Relaxed surfaces of Y6In2N (Fm-3m)

Miller indices refer to the conventional cell with roughly a = 9.7 Å. A slab's termination, or an adsorbate's site, needn't be the most stable one. Unless it was free, the lattice is the bulk crystal's, which may come from another functional.

A (111) slab (4 In, 2 N and 12 Y atoms), relaxed in RPBE:
18
Lattice="6.9483 0 0 -3.4741 6.0174 0 0 0 23.8099" pbc="T T F"
Y 0 1.934 7.597
Y -1.799 5.05 7.597
Y 1.799 5.05 7.597
In 3.474 2.006 7.782
N 0 0 9.089
Y 1.69 0.976 10.44
Y 5.258 0.976 10.44
In 0 4.012 10.435
Y 3.474 4.065 10.44
In 0 0 13.375
Y -1.69 3.036 13.37
Y 1.69 3.036 13.37
Y 0 5.964 13.37
N 0 4.012 14.72
In 3.474 2.006 16.028
Y 0 2.077 16.213
Y -1.675 4.979 16.213
Y 1.675 4.979 16.213

A (111) slab with N added as an adsorbate (4 In, 3 N and 12 Y atoms), relaxed in RPBE with the first 9 atoms held:
19
Lattice="6.9483 0 0 -3.4741 6.0174 0 0 0 23.8099" pbc="T T F"
Y 0 1.934 6.347
Y -1.799 5.05 6.347
Y 1.799 5.05 6.347
In 3.474 2.006 6.532
N 0 0 7.839
Y 1.69 0.976 9.19
Y 5.258 0.976 9.19
In 0 4.012 9.185
Y 3.474 4.065 9.19
In -0.001 0 12.043
Y -1.694 3.035 12.169
Y 1.69 3.036 12.172
Y -0.001 5.967 12.169
N -0.004 4.014 13.434
In 3.472 2.007 14.737
Y -0.004 1.991 15.082
Y -1.758 5.027 15.075
Y 1.748 5.025 15.082
N 6.944 0.002 15.804

A (111) slab with N added as an adsorbate (4 In, 3 N and 12 Y atoms), relaxed in RPBE with the first 9 atoms held:
19
Lattice="6.9483 0 0 -3.4741 6.0174 0 0 0 23.8099" pbc="T T F"
Y 0 1.934 6.347
Y -1.799 5.05 6.347
Y 1.799 5.05 6.347
In 3.474 2.006 6.532
N 0 0 7.839
Y 1.69 0.976 9.19
Y 5.258 0.976 9.19
In 0 4.012 9.185
Y 3.474 4.065 9.19
In 0 0.001 12.072
Y -1.696 3.033 12.167
Y 1.696 3.033 12.167
Y 0 5.969 12.167
N 0 4.012 13.372
In 3.474 2.005 14.726
Y 0 2.134 15.177
Y -1.625 4.95 15.181
Y 1.625 4.95 15.181
N 0 4.009 16.192

A (111) slab with H added as an adsorbate (1 H, 4 In, 2 N and 12 Y atoms), relaxed in RPBE with the first 9 atoms held:
19
Lattice="6.9483 0 0 -3.4741 6.0174 0 0 0 23.8099" pbc="T T F"
Y 0 1.934 6.347
Y -1.799 5.05 6.347
Y 1.799 5.05 6.347
In 3.474 2.006 6.532
N 0 0 7.839
Y 1.69 0.976 9.19
Y 5.258 0.976 9.19
In 0 4.012 9.185
Y 3.474 4.065 9.19
In 0 0 12.113
Y -1.689 3.036 12.123
Y 1.689 3.036 12.123
Y 0 5.962 12.123
N 0 4.011 13.481
In 3.474 2.006 14.772
Y 0 2.055 14.938
Y -1.695 4.99 14.938
Y 1.694 4.99 14.939
H 0 0 15.912

A (111) slab with H added as an adsorbate (1 H, 4 In, 2 N and 12 Y atoms), relaxed in RPBE with the first 9 atoms held:
19
Lattice="6.9483 0 0 -3.4741 6.0174 0 0 0 23.8099" pbc="T T F"
Y 0 1.934 6.347
Y -1.799 5.05 6.347
Y 1.799 5.05 6.347
In 3.474 2.006 6.532
N 0 0 7.839
Y 1.69 0.976 9.19
Y 5.258 0.976 9.19
In 0 4.012 9.185
Y 3.474 4.065 9.19
In 0 0 12.133
Y -1.693 3.034 12.123
Y 1.693 3.034 12.123
Y 0 5.967 12.123
N 0 4.012 13.47
In 3.474 2.006 14.8
Y -0.001 2.082 14.955
Y -1.672 4.977 14.954
Y 1.67 4.977 14.955
H -0.001 4.012 16.183

A (111) slab with OH added as an adsorbate (1 H, 4 In, 2 N, 1 O and 12 Y atoms), relaxed in RPBE with the first 9 atoms held:
20
Lattice="6.9483 0 0 -3.4741 6.0174 0 0 0 23.8099" pbc="T T F"
Y 0 1.934 6.347
Y -1.799 5.05 6.347
Y 1.799 5.05 6.347
In 3.474 2.006 6.532
N 0 0 7.839
Y 1.69 0.976 9.19
Y 5.258 0.976 9.19
In 0 4.012 9.185
Y 3.474 4.065 9.19
Y -1.69 3.034 12.12
Y 1.692 3.034 12.121
In -3.473 6.015 12.116
Y 0.001 5.962 12.119
N 0 4.009 13.493
In 3.474 2.009 14.75
Y 0 2.062 14.95
Y -1.685 4.984 14.95
Y 1.685 4.984 14.951
O 3.474 6.013 16.152
H -0.001 0.002 17.127

A (111) slab with OH added as an adsorbate (1 H, 4 In, 2 N, 1 O and 12 Y atoms), relaxed in RPBE with the first 9 atoms held:
20
Lattice="6.9483 0 0 -3.4741 6.0174 0 0 0 23.8099" pbc="T T F"
Y 0 1.934 6.347
Y -1.799 5.05 6.347
Y 1.799 5.05 6.347
In 3.474 2.006 6.532
N 0 0 7.839
Y 1.69 0.976 9.19
Y 5.258 0.976 9.19
In 0 4.012 9.185
Y 3.474 4.065 9.19
In 0 0 12.133
Y -1.691 3.035 12.131
Y 1.69 3.035 12.13
Y -0.001 5.963 12.131
N -0.001 4.011 13.491
In 3.474 2.005 14.749
Y 0 2.064 14.974
Y -1.687 4.985 14.974
Y 1.686 4.985 14.974
O -0.001 4.011 16.346
H -0.001 4.011 17.319

A (111) slab (4 In, 2 N and 12 Y atoms), relaxed in r2SCAN+rVV10:
18
Lattice="6.8436 0 0 -3.4218 5.9268 0 0 0 23.6817" pbc="T T F"
Y 0 1.915 7.574
Y -1.764 4.969 7.574
Y 1.764 4.969 7.574
In 3.422 1.976 7.797
N 0 0 9.061
Y 1.668 0.963 10.397
Y 5.176 0.963 10.397
In 0 3.951 10.393
Y 3.422 4.001 10.397
In 0 0 13.289
Y -1.668 2.988 13.284
Y 1.668 2.988 13.284
Y 0 5.877 13.284
N 0 3.951 14.621
In 3.422 1.976 15.885
Y 0 2.036 16.107
Y -1.658 4.909 16.107
Y 1.658 4.909 16.107

A (100) slab (6 In, 3 N and 18 Y atoms), relaxed in r2SCAN+rVV10 with the first 9 atoms held:
27
Lattice="6.8436 0 0 0 6.8436 0 0 0 27.454" pbc="T T F"
In 3.422 0 12.545
In 0 3.422 12.545
Y 3.422 3.422 12.489
Y 0 0 12.601
N 0 0 14.965
Y 1.671 1.671 14.965
Y 5.172 1.671 14.965
Y 1.671 5.172 14.965
Y 5.172 5.172 14.965
Y 0 0 7.518
Y 3.422 3.422 7.714
In 3.422 0 7.939
In 0 3.422 7.939
Y 1.744 1.744 10.078
Y 5.1 1.744 10.078
N 3.422 3.422 10.086
Y 1.744 5.1 10.078
Y 5.1 5.1 10.078
Y 0 0 17.359
In 3.422 0 17.432
In 0 3.422 17.432
Y 3.422 3.422 17.384
N 3.422 3.422 19.729
Y 1.774 1.774 19.851
Y 5.07 1.774 19.851
Y 1.774 5.07 19.851
Y 5.07 5.07 19.851

A (110) slab (6 In, 3 N and 18 Y atoms), relaxed in r2SCAN+rVV10:
27
Lattice="6.8436 0 0 0 9.6783 0 0 0 25.4861" pbc="T T F"
Y 1.646 0 7.717
Y 5.198 0 7.717
Y 0 2.459 9.156
Y 0 7.219 9.156
N 0 0 9.403
In 3.422 2.273 9.393
In 3.422 7.405 9.393
Y 1.636 0 11.026
Y 5.207 0 11.026
Y 1.754 4.839 11.017
Y 5.09 4.839 11.017
In 0 2.458 12.743
Y 3.422 2.49 12.743
N 3.422 4.839 12.743
In 0 7.22 12.743
Y 3.422 7.188 12.743
Y 1.636 0 14.46
Y 5.207 0 14.46
Y 1.754 4.839 14.469
Y 5.09 4.839 14.469
N 0 0 16.083
In 3.422 2.273 16.093
In 3.422 7.405 16.093
Y 0 2.459 16.33
Y 0 7.219 16.33
Y 1.646 0 17.769
Y 5.198 0 17.769

A (511) slab (12 In, 6 N and 36 Y atoms), relaxed in r2SCAN+rVV10:
54
Lattice="6.8436 0 0 -3.4218 17.7803 0 0 0 25.5443" pbc="T T F"
Y 0 0.887 7.715
Y -1.775 9.513 7.783
Y 1.775 9.513 7.783
In 3.422 0.774 7.949
N 3.422 11.089 8.259
Y 3.422 4.067 8.388
Y -1.77 12.744 8.505
Y 1.77 12.744 8.505
In 0 3.877 8.851
Y 0 6.987 9.435
Y -1.734 16.215 9.36
Y 1.734 16.215 9.36
In 3.422 7.279 9.591
N 0 0.012 9.903
In 0 10.536 10.42
Y 1.688 1.655 10.452
Y 5.156 1.655 10.452
Y 3.422 10.607 10.523
In 3.422 13.824 11.289
Y 1.702 4.965 11.411
Y 5.142 4.965 11.411
Y 0 13.84 11.378
N 0 6.585 11.847
Y 1.636 8.189 12.243
Y 5.207 8.189 12.243
In 0 17.105 12.247
Y 3.422 17.123 12.159
In 0 2.651 13.298
Y -1.636 11.567 13.302
Y 1.636 11.567 13.302
Y 3.422 2.633 13.385
N 0 13.171 13.697
Y -1.702 14.791 14.133
Y 1.702 14.791 14.133
Y 0 5.916 14.166
In 3.422 5.932 14.255
Y 3.422 9.149 15.021
Y 1.734 0.321 15.092
Y 5.11 0.321 15.092
In 0 9.219 15.124
N 3.422 1.964 15.641
In 3.422 12.477 15.954
Y 0 12.769 16.109
Y 1.734 3.541 16.184
Y 5.109 3.541 16.184
In 0 15.879 16.693
Y 1.77 7.011 17.039
Y 5.074 7.011 17.039
Y 3.422 15.689 17.156
N 3.422 8.667 17.285
In 0 1.201 17.595
Y 3.422 1.088 17.829
Y -1.775 10.243 17.761
Y 1.775 10.243 17.761

A (331) slab (10 In, 5 N and 30 Y atoms), relaxed in r2SCAN+rVV10:
45
Lattice="6.8436 0 0 3.4218 14.9153 0 0 0 27.4348" pbc="T T F"
Y 1.649 1.23 7.76
Y 5.195 1.23 7.76
Y 6.844 3.895 8.691
In 3.422 3.816 8.863
N 6.844 1.574 9.421
Y 3.422 14.071 9.702
Y 1.761 6.727 9.751
Y 5.083 6.727 9.751
In 6.844 14.305 9.9
Y 3.422 9.431 10.719
Y 1.639 1.949 11.002
Y 5.205 1.949 11.002
In 6.844 9.349 11.034
N 3.422 7.072 11.471
In 6.844 4.735 12.027
Y 3.422 4.789 12.031
Y 5.18 12.174 12.03
Y 8.508 12.174 12.03
Y 1.755 7.474 13.055
Y 5.089 7.474 13.055
In 3.422 14.88 13.209
Y 6.844 14.852 13.208
N 6.844 12.56 13.717
In 3.422 10.241 14.226
Y 6.844 10.269 14.227
Y 1.667 2.731 14.38
Y 5.177 2.731 14.38
Y 6.844 5.416 15.404
In 3.422 5.471 15.408
Y 5.18 12.947 15.405
Y 8.508 12.947 15.405
N 6.844 3.133 15.963
In 3.422 0.856 16.401
Y 5.061 8.256 16.433
Y 8.627 8.256 16.433
Y 6.844 0.775 16.716
In 6.844 10.815 17.534
Y 1.661 3.479 17.683
Y 5.183 3.479 17.683
Y 3.422 11.05 17.733
N 3.422 8.631 18.013
In 6.844 6.389 18.572
Y 3.422 6.31 18.744
Y 5.071 8.976 19.674
Y 8.616 8.976 19.674

A (221) slab (14 In, 7 N and 42 Y atoms), relaxed in r2SCAN+rVV10:
63
Lattice="6.8436 0 0 0 20.5309 0 0 0 28.1296" pbc="T T F"
Y 1.65 1.801 7.781
Y 5.194 1.801 7.781
Y 0 4.542 8.427
In 3.422 4.481 8.615
Y 1.763 7.453 9.209
Y 5.081 7.453 9.209
N 0 2.316 9.399
Y 0 20.475 9.924
Y 3.422 10.209 9.954
In 3.422 0.197 10.096
In 0 10.2 10.162
Y 1.66 13.164 10.69
Y 5.184 13.164 10.69
Y 1.637 2.854 10.934
Y 5.207 2.854 10.934
N 3.422 7.965 10.895
Y 0 15.966 11.372
In 0 5.722 11.671
Y 3.422 5.773 11.684
In 3.422 15.928 11.71
Y 1.748 8.549 12.425
Y 5.096 8.549 12.425
N 0 13.705 12.363
Y 1.758 18.829 12.427
Y 5.086 18.829 12.427
In 3.422 11.426 13.169
Y 0 11.487 13.175
In 0 1.113 13.333
Y 3.422 1.088 13.328
Y 1.665 14.267 13.9
Y 5.179 14.267 13.9
N 3.422 19.39 14.065
Y 1.665 3.983 14.229
Y 5.179 3.983 14.229
In 0 17.137 14.797
Y 3.422 17.162 14.802
Y 0 6.763 14.955
In 3.422 6.824 14.961
Y 1.748 9.7 15.705
Y 5.096 9.7 15.705
Y 1.758 19.952 15.703
Y 5.086 19.952 15.703
N 0 4.544 15.767
In 3.422 2.322 16.419
Y 3.422 12.477 16.446
In 0 12.527 16.459
Y 0 2.284 16.757
N 3.422 10.285 17.235
Y 1.637 15.396 17.195
Y 5.207 15.396 17.195
Y 1.66 5.086 17.439
Y 5.184 5.086 17.439
In 0 8.05 17.968
In 3.422 18.052 18.034
Y 3.422 8.04 18.176
Y 0 18.306 18.205
N 0 15.933 18.731
Y 1.763 10.797 18.921
Y 5.081 10.797 18.921
In 3.422 13.769 19.515
Y 0 13.708 19.703
Y 1.65 16.449 20.349
Y 5.194 16.449 20.349

A (211) slab (12 In, 6 N and 36 Y atoms), relaxed in r2SCAN+rVV10:
54
Lattice="6.8436 0 0 0 16.7634 0 0 0 27.1077" pbc="T T F"
Y 1.648 4.082 7.791
Y 5.196 4.082 7.791
Y 3.422 1.213 8.527
Y 3.422 10.236 8.594
In 0 1.421 8.741
N 0 5.415 8.721
In 0 9.676 8.845
Y 1.663 7.008 9.399
Y 5.18 7.008 9.399
Y 1.76 15.321 9.532
Y 5.083 15.321 9.532
Y 0 12.418 10.47
In 3.422 4.157 10.587
N 3.422 16.746 10.587
Y 0 4.333 10.729
In 3.422 12.627 10.692
Y 1.752 1.354 11.506
Y 5.091 1.354 11.506
Y 1.681 9.781 11.591
Y 5.163 9.781 11.591
In 0 15.374 12.496
Y 3.422 15.406 12.509
Y 3.422 6.89 12.563
In 0 7 12.57
N 0 11.191 12.56
Y 1.637 12.598 13.465
Y 5.207 12.598 13.465
Y 1.785 4.165 13.643
Y 5.059 4.165 13.643
N 3.422 5.573 14.548
In 3.422 9.763 14.537
Y 0 9.873 14.544
Y 0 1.357 14.599
In 3.422 1.39 14.612
Y 1.741 6.982 15.517
Y 5.103 6.982 15.517
Y 1.67 15.409 15.601
Y 5.174 15.409 15.601
In 0 4.136 16.416
Y 3.422 12.43 16.378
N 0 0.018 16.521
In 0 12.607 16.521
Y 3.422 4.345 16.638
Y 1.661 1.443 17.576
Y 5.182 1.443 17.576
Y 1.759 9.756 17.709
Y 5.085 9.756 17.709
In 3.422 7.087 18.262
N 3.422 11.349 18.387
In 3.422 15.342 18.366
Y 0 6.527 18.514
Y 0 15.551 18.581
Y 1.774 12.682 19.317
Y 5.07 12.682 19.317

A (311) slab (8 In, 4 N and 24 Y atoms), relaxed in r2SCAN+rVV10:
36
Lattice="6.8436 0 0 -3.4218 11.3489 0 0 0 25.615" pbc="T T F"
Y 0 3.531 7.612
Y -1.643 8.693 7.798
Y 1.643 8.693 7.798
In 3.422 3.02 7.941
N 0 10.159 8.525
Y 1.76 0.483 8.945
Y 5.084 0.483 8.945
Y 3.422 5.98 9.073
In 0 6.263 9.278
Y 1.741 3.598 10.645
Y 5.103 3.598 10.645
In 3.422 9.271 10.569
Y 0 9.403 10.681
N 3.422 5.164 11.348
Y -1.78 6.698 11.997
Y 1.78 6.698 11.997
Y 0 0.941 12.08
In 3.422 1.026 12.068
In 0 4.133 13.547
Y 3.422 4.218 13.535
Y -1.78 9.81 13.618
Y 1.78 9.81 13.618
N 3.422 11.343 14.267
Y 0 7.104 14.934
Y 1.681 1.561 14.97
Y 5.163 1.561 14.97
In 3.422 7.236 15.046
In 0 10.245 16.336
Y 3.422 10.527 16.542
Y 1.662 4.676 16.67
Y 5.182 4.676 16.67
N 0 6.349 17.09
In 0 2.138 17.674
Y -1.643 7.815 17.817
Y 1.643 7.815 17.817
Y 3.422 1.628 18.003
